Relaxed structures: F-43m GaAs(100) on I-42d ZnGeAs2(100)

4 cells of GaAs(100) on 1 of ZnGeAs2(100), with [010] along [010]; the film is strained by +0.1% and −1.2% in the plane and +0.5% along its normal. The learned potential PET-MAD placed the film on the substrate, for up to three pairs of terminations. DFT then relaxed up to 6 Å on each side of the interface, with the rest of the substrate held and the rest of the film rigid, and the same atoms of each slab alone.

The interface (64 As, 32 Ga, 16 Ge and 16 Zn atoms), relaxed in r2SCAN+rVV10:
128
Lattice="5.655 0 0 0 11.166 0 0 0 57.6" pbc="T T F"
Ge 5.215 6.124 6.531
Zn 0.009 0.007 8.036
As 1.708 1.556 8.175
As 4.008 9.549 8.334
As 4.843 4.76 8.447
As 0.979 6.553 8.494
Zn 0.159 2.689 9.713
Ge 2.759 0.016 9.754
Zn 2.913 5.554 9.799
Ge 5.576 8.371 9.834
As 4.245 1.413 11.166
As 1.444 4.167 11.207
As 1.402 9.747 11.217
As 4.203 6.988 11.277
Zn 0 0 12.623
Ge 2.828 2.792 12.623
Ge 0 5.583 12.623
Zn 2.828 8.374 12.623
As 1.417 1.396 14.037
As 4.241 4.187 14.034
As 1.41 6.979 14.037
As 4.241 9.77 14.041
Ge 2.828 0 15.451
Zn 0 2.792 15.451
Zn 2.828 5.583 15.451
Ge 0 8.374 15.451
As 4.238 1.396 16.865
As 1.414 4.187 16.868
As 4.245 6.979 16.865
As 1.414 9.77 16.861
Zn 0 0 18.279
Ge 2.828 2.792 18.279
Ge 0 5.583 18.279
Zn 2.828 8.374 18.279
As 1.417 1.396 19.692
As 4.241 4.187 19.689
As 1.41 6.979 19.692
As 4.241 9.77 19.696
Ge 2.828 0 21.106
Zn 0 2.792 21.106
Zn 2.828 5.583 21.106
Ge 0 8.374 21.106
As 4.238 1.396 22.52
As 1.414 4.187 22.523
As 4.245 6.979 22.52
As 1.414 9.77 22.516
Ge 2.833 2.793 23.93
Ge 0.001 5.584 23.933
Zn 2.815 8.366 23.931
Zn 5.646 11.158 23.925
As 1.414 1.387 25.33
As 4.244 4.188 25.339
As 4.226 9.773 25.344
As 1.401 6.982 25.351
Zn 0.041 2.811 26.742
Zn 2.83 5.582 26.756
Ge 5.6 8.351 26.757
Ge 2.807 11.159 26.752
As 4.222 1.426 28.154
As 1.419 4.192 28.161
As 4.241 6.953 28.164
As 1.403 9.742 28.169
Ge 2.773 2.805 29.579
Ga 0.045 5.603 29.57
Zn 2.869 8.345 29.583
Ga 5.596 11.143 29.582
As 1.402 1.369 30.999
As 4.224 4.199 30.982
As 1.411 7.004 30.987
As 4.233 9.748 30.997
Ga 5.633 2.793 32.415
Ga 2.77 5.603 32.406
Ga 0.001 8.37 32.404
Ga 2.868 11.14 32.42
As 4.236 1.397 33.84
As 1.396 4.183 33.83
As 4.231 6.971 33.819
As 1.411 9.769 33.827
Ga 5.637 5.586 35.247
Ga 2.822 8.369 35.243
Ga 0.001 11.158 35.249
Ga 2.815 2.793 35.251
As 1.406 1.393 36.665
As 4.233 4.184 36.665
As 1.406 6.976 36.665
As 4.233 9.767 36.665
Ga 5.647 2.789 38.085
Ga 2.819 5.58 38.085
Ga 5.647 8.372 38.085
Ga 2.819 11.163 38.085
As 4.233 1.393 39.504
As 1.406 4.184 39.504
As 4.233 6.976 39.504
As 1.406 9.767 39.504
Ga 2.819 2.789 40.924
Ga 5.647 5.58 40.924
Ga 2.819 8.372 40.924
Ga 5.647 11.163 40.924
As 1.406 1.393 42.343
As 4.233 4.184 42.343
As 1.406 6.976 42.343
As 4.233 9.767 42.343
Ga 5.647 2.789 43.763
Ga 2.819 5.58 43.763
Ga 5.647 8.372 43.763
Ga 2.819 11.163 43.763
As 4.233 1.393 45.183
As 1.406 4.184 45.183
As 4.233 6.976 45.183
As 1.406 9.767 45.183
Ga 2.819 2.789 46.602
Ga 5.647 5.58 46.602
Ga 2.819 8.372 46.602
Ga 5.647 11.163 46.602
As 1.405 1.398 48.012
As 4.232 4.182 48.011
As 1.405 6.981 48.012
As 4.232 9.765 48.011
Ga 5.645 2.789 49.471
Ga 2.815 5.578 49.461
Ga 5.645 8.372 49.471
Ga 2.815 11.161 49.461
As 4.436 1.18 50.977
As 1.194 4.399 50.978
As 4.436 6.763 50.977
As 1.194 9.982 50.978
Ga 2.811 2.787 51.072
Ga 2.811 8.37 51.072

The strained slab of F-43m GaAs(100) alone (32 As and 32 Ga atoms), relaxed in r2SCAN+rVV10:
64
Lattice="5.655 0 0 0 11.166 0 0 0 33.6" pbc="T T F"
Ga 5.644 5.579 6.599
Ga 5.643 11.162 6.6
As 1.609 1.602 6.746
As 4.023 3.972 6.746
As 1.609 7.186 6.746
As 4.023 9.555 6.746
Ga 5.644 2.788 8.271
Ga 2.816 5.579 8.265
Ga 5.644 8.37 8.271
Ga 2.816 11.162 8.266
As 4.231 1.388 9.71
As 1.402 4.185 9.71
As 4.232 6.971 9.71
As 1.402 9.768 9.71
Ga 2.817 2.786 11.125
Ga 5.644 5.578 11.129
Ga 2.817 8.369 11.125
Ga 5.644 11.161 11.129
As 1.404 1.39 12.545
As 4.232 4.181 12.545
As 1.404 6.973 12.545
As 4.232 9.764 12.545
Ga 5.645 2.785 13.965
Ga 2.818 5.577 13.965
Ga 5.645 8.368 13.965
Ga 2.818 11.16 13.965
As 4.232 1.39 15.384
As 1.404 4.181 15.384
As 4.232 6.973 15.384
As 1.404 9.764 15.384
Ga 2.818 2.785 16.804
Ga 5.645 5.577 16.804
Ga 2.818 8.368 16.804
Ga 5.645 11.16 16.804
As 1.404 1.39 18.224
As 4.232 4.181 18.224
As 1.404 6.973 18.224
As 4.232 9.764 18.224
Ga 5.645 2.785 19.643
Ga 2.818 5.577 19.643
Ga 5.645 8.368 19.643
Ga 2.818 11.16 19.643
As 4.232 1.39 21.063
As 1.404 4.181 21.063
As 4.232 6.973 21.063
As 1.404 9.764 21.063
Ga 2.818 2.785 22.483
Ga 5.645 5.577 22.483
Ga 2.818 8.368 22.483
Ga 5.645 11.16 22.483
As 1.404 1.395 23.892
As 4.231 4.179 23.891
As 1.404 6.978 23.892
As 4.231 9.762 23.891
Ga 2.814 5.574 25.341
Ga 2.814 11.158 25.341
Ga 5.643 2.786 25.351
Ga 5.643 8.369 25.351
As 4.435 1.177 26.857
As 1.192 4.396 26.858
As 4.435 6.76 26.857
As 1.192 9.979 26.858
Ga 2.809 2.783 26.953
Ga 2.809 8.366 26.953

The interface (64 As, 32 Ga, 16 Ge and 16 Zn atoms), relaxed in r2SCAN+rVV10:
128
Lattice="5.655 0 0 0 11.166 0 0 0 60.48" pbc="T T F"
Ge 5.215 6.124 7.176
Zn 0.009 0.007 8.681
As 1.708 1.556 8.82
As 4.008 9.549 8.979
As 4.843 4.76 9.092
As 0.979 6.553 9.139
Ge 2.759 0.016 10.398
Zn 0.159 2.689 10.357
Zn 2.913 5.554 10.443
Ge 5.576 8.371 10.479
As 4.245 1.413 11.81
As 1.444 4.167 11.852
As 4.203 6.988 11.922
As 1.402 9.747 11.862
Zn 0 0 13.268
Ge 2.828 2.792 13.268
Ge 0 5.583 13.268
Zn 2.828 8.374 13.268
As 1.417 1.396 14.682
As 4.241 4.187 14.678
As 1.41 6.979 14.682
As 4.241 9.77 14.686
Ge 2.828 0 16.096
Zn 0 2.792 16.096
Zn 2.828 5.583 16.096
Ge 0 8.374 16.096
As 4.238 1.396 17.51
As 1.414 4.187 17.513
As 4.245 6.979 17.51
As 1.414 9.77 17.506
Zn 0 0 18.923
Ge 2.828 2.792 18.923
Ge 0 5.583 18.923
Zn 2.828 8.374 18.923
As 1.417 1.396 20.337
As 4.241 4.187 20.333
As 1.41 6.979 20.337
As 4.241 9.77 20.341
Ge 2.828 0 21.751
Zn 0 2.792 21.751
Zn 2.828 5.583 21.751
Ge 0 8.374 21.751
As 4.238 1.396 23.165
As 1.414 4.187 23.168
As 4.245 6.979 23.165
As 1.414 9.77 23.161
Ge 2.829 2.791 24.565
Ge 5.654 5.58 24.586
Zn 2.819 8.368 24.555
Zn 5.65 11.162 24.579
As 1.429 1.401 25.998
As 4.228 4.169 25.997
As 1.423 6.989 25.991
As 4.215 9.757 25.996
Zn 0.029 2.809 27.399
Zn 2.798 5.553 27.397
Ge 5.616 8.344 27.394
Ge 2.822 11.163 27.409
As 4.213 1.445 28.833
As 1.406 4.178 28.835
As 4.241 6.924 28.81
As 1.437 9.708 28.84
Zn 2.882 8.32 30.207
Ge 2.763 2.794 30.332
As 0.043 5.604 30.3
As 5.583 11.118 30.274
Ga 1.391 1.372 31.708
Ga 4.21 4.185 31.685
Ga 1.503 7.108 31.685
Ga 4.099 9.634 31.716
As 5.625 2.784 33.104
As 2.796 5.578 33.111
As 5.638 8.367 33.133
As 2.807 11.156 33.131
Ga 1.402 4.173 34.54
Ga 4.222 6.966 34.544
Ga 4.205 1.399 34.55
Ga 1.387 9.756 34.559
As 2.801 2.785 35.974
As 5.634 5.566 35.959
As 2.807 8.36 35.971
As 5.627 11.162 35.962
Ga 1.389 1.386 37.386
Ga 4.216 4.178 37.386
Ga 1.389 6.969 37.386
Ga 4.216 9.761 37.386
As 5.63 2.782 38.806
As 2.803 5.574 38.806
As 5.63 8.365 38.806
As 2.803 11.156 38.806
Ga 4.216 1.386 40.225
Ga 1.389 4.178 40.225
Ga 4.216 6.969 40.225
Ga 1.389 9.761 40.225
As 2.803 2.782 41.645
As 5.63 5.574 41.645
As 2.803 8.365 41.645
As 5.63 11.156 41.645
Ga 1.389 1.386 43.064
Ga 4.216 4.178 43.064
Ga 1.389 6.969 43.064
Ga 4.216 9.761 43.064
As 5.63 2.782 44.484
As 2.803 5.574 44.484
As 5.63 8.365 44.484
As 2.803 11.156 44.484
Ga 4.216 1.386 45.904
Ga 1.389 4.178 45.904
Ga 4.216 6.969 45.904
Ga 1.389 9.761 45.904
As 2.803 2.782 47.323
As 5.63 5.574 47.323
As 2.803 8.365 47.323
As 5.63 11.156 47.323
Ga 1.371 1.373 48.747
Ga 4.231 4.193 48.741
Ga 1.371 6.955 48.747
Ga 4.231 9.776 48.741
As 5.625 2.784 50.189
As 2.8 5.569 50.177
As 5.625 8.367 50.189
As 2.8 11.152 50.177
Ga 3.86 1.734 51.513
Ga 1.737 3.832 51.521
Ga 3.86 7.317 51.513
Ga 1.737 9.415 51.521
As 2.764 2.741 53.309
As 2.764 8.324 53.309

The strained slab of F-43m GaAs(100) alone (32 As and 32 Ga atoms), relaxed in r2SCAN+rVV10:
64
Lattice="5.655 0 0 0 11.166 0 0 0 38.4" pbc="T T F"
As 5.226 0.377 7.649
As 5.223 5.964 7.651
Ga 1.07 0.985 9.322
Ga 4.604 4.467 9.319
Ga 1.071 6.569 9.322
Ga 4.604 10.05 9.318
As 0.052 2.777 10.674
As 2.79 5.478 10.656
As 0.052 8.36 10.675
As 2.79 11.061 10.656
Ga 4.189 1.391 12.043
Ga 4.189 6.974 12.043
Ga 1.398 4.157 12.163
Ga 1.398 9.74 12.163
As 2.816 2.752 13.535
As 5.606 5.581 13.512
As 2.816 8.335 13.535
As 5.606 11.164 13.512
Ga 1.385 1.373 14.941
Ga 4.213 4.165 14.941
Ga 1.385 6.956 14.941
Ga 4.213 9.748 14.941
As 5.626 2.769 16.361
As 2.799 5.561 16.361
As 5.626 8.352 16.361
As 2.799 11.143 16.361
Ga 4.213 1.373 17.78
Ga 1.385 4.165 17.78
Ga 4.213 6.956 17.78
Ga 1.385 9.748 17.78
As 2.799 2.769 19.2
As 5.626 5.561 19.2
As 2.799 8.352 19.2
As 5.626 11.143 19.2
Ga 1.385 1.373 20.62
Ga 4.213 4.165 20.62
Ga 1.385 6.956 20.62
Ga 4.213 9.748 20.62
As 5.626 2.769 22.039
As 2.799 5.561 22.039
As 5.626 8.352 22.039
As 2.799 11.143 22.039
Ga 4.213 1.373 23.459
Ga 1.385 4.165 23.459
Ga 4.213 6.956 23.459
Ga 1.385 9.748 23.459
As 2.799 2.769 24.879
As 5.626 5.561 24.879
As 2.799 8.352 24.879
As 5.626 11.143 24.879
Ga 1.368 1.359 26.302
Ga 4.227 4.18 26.297
Ga 1.368 6.942 26.302
Ga 4.227 9.763 26.297
As 5.622 2.771 27.744
As 2.796 5.556 27.732
As 5.622 8.354 27.744
As 2.796 11.139 27.732
Ga 3.856 1.722 29.069
Ga 1.734 3.819 29.076
Ga 3.856 7.304 29.069
Ga 1.734 9.402 29.076
As 2.76 2.728 30.865
As 2.76 8.311 30.865

The interface (64 As, 32 Ga, 16 Ge and 16 Zn atoms), relaxed in r2SCAN+rVV10:
128
Lattice="5.655 0 0 0 11.166 0 0 0 60.48" pbc="T T F"
As 1.062 0.611 7.27
As 4.942 9.987 7.373
Ge 0.466 8.264 8.843
Ge 2.905 10.941 8.767
Zn 0.352 2.243 8.926
Zn 2.192 6.415 9.121
As 4.122 1.42 10.13
As 1.391 4.216 10.053
As 4.322 7.1 10.107
As 1.526 9.775 10.4
Ge 5.593 5.573 11.535
Zn 5.608 0.058 11.569
Ge 2.806 2.842 11.569
Zn 2.9 8.329 11.662
As 1.417 1.396 13.001
As 4.241 4.187 12.998
As 1.41 6.979 13.001
As 4.241 9.77 13.005
Ge 2.828 0 14.415
Zn 0 2.792 14.415
Zn 2.828 5.583 14.415
Ge 0 8.374 14.415
As 4.238 1.396 15.829
As 1.414 4.187 15.833
As 4.245 6.979 15.829
As 1.414 9.77 15.825
Zn 0 0 17.243
Ge 2.828 2.792 17.243
Ge 0 5.583 17.243
Zn 2.828 8.374 17.243
As 1.417 1.396 18.656
As 4.241 4.187 18.653
As 1.41 6.979 18.656
As 4.241 9.77 18.66
Ge 2.828 0 20.07
Zn 0 2.792 20.07
Zn 2.828 5.583 20.07
Ge 0 8.374 20.07
As 4.238 1.396 21.484
As 1.414 4.187 21.488
As 4.245 6.979 21.484
As 1.414 9.77 21.48
Zn 0 0 22.898
Ge 2.828 2.792 22.898
Ge 0 5.583 22.898
Zn 2.828 8.374 22.898
As 4.256 4.132 24.317
As 1.426 6.969 24.274
As 4.255 9.78 24.299
As 1.408 1.436 24.356
Zn 2.689 5.422 25.637
Ge 2.843 0.009 25.719
Ge 0.022 8.369 25.683
Zn 0.01 2.82 25.873
As 4.255 6.791 26.843
As 1.461 9.749 27.147
As 4.197 1.386 27.265
As 1.384 4.262 27.36
Zn 2.996 8.191 28.246
Zn 0.219 0.156 28.52
Ge 2.766 2.765 28.745
Ge 5.505 5.752 28.667
As 0.149 8.054 29.602
As 4.251 4.19 30.131
As 1.578 1.212 30.24
As 2.377 7.929 30.487
Ga 0.14 2.791 31.576
Ga 2.896 5.812 31.557
Ga 5.002 9.058 31.735
Ga 3.201 10.926 31.715
As 1.426 4.395 32.92
As 4.268 1.573 33.028
As 1.346 9.928 33.014
As 4.252 7.148 33.11
Ga 2.859 3.022 34.393
Ga 0.06 0.222 34.477
Ga 0.052 5.775 34.453
Ga 2.762 8.532 34.459
As 4.242 9.96 35.845
As 1.462 1.632 35.866
As 4.264 4.388 35.851
As 1.417 7.152 35.908
Ga 2.846 0.199 37.283
Ga 0.018 2.991 37.283
Ga 2.846 5.782 37.283
Ga 0.018 8.574 37.283
As 4.26 1.595 38.703
As 1.432 4.386 38.703
As 4.26 7.178 38.703
As 1.432 9.97 38.703
Ga 0.018 0.199 40.122
Ga 2.846 2.991 40.122
Ga 0.018 5.782 40.122
Ga 2.846 8.574 40.122
As 1.432 1.595 41.542
As 4.26 4.386 41.542
As 1.432 7.178 41.542
As 4.26 9.97 41.542
Ga 2.846 0.199 42.962
Ga 0.018 2.991 42.962
Ga 2.846 5.782 42.962
Ga 0.018 8.574 42.962
As 4.26 1.595 44.381
As 1.432 4.386 44.381
As 4.26 7.178 44.381
As 1.432 9.97 44.381
Ga 0.018 0.199 45.801
Ga 2.846 2.991 45.801
Ga 0.018 5.782 45.801
Ga 2.846 8.574 45.801
As 1.432 1.595 47.22
As 4.26 4.386 47.22
As 1.432 7.178 47.22
As 4.26 9.97 47.22
Ga 2.828 0.213 48.644
Ga 0.033 2.975 48.638
Ga 2.828 5.796 48.644
Ga 0.033 8.558 48.638
As 4.257 1.599 50.074
As 1.427 4.384 50.086
As 4.257 7.182 50.074
As 1.427 9.967 50.086
Ga 3.194 3.337 51.418
Ga 5.317 5.434 51.41
Ga 3.194 8.92 51.418
Ga 5.317 11.017 51.41
As 4.221 4.428 53.206
As 4.221 10.011 53.206
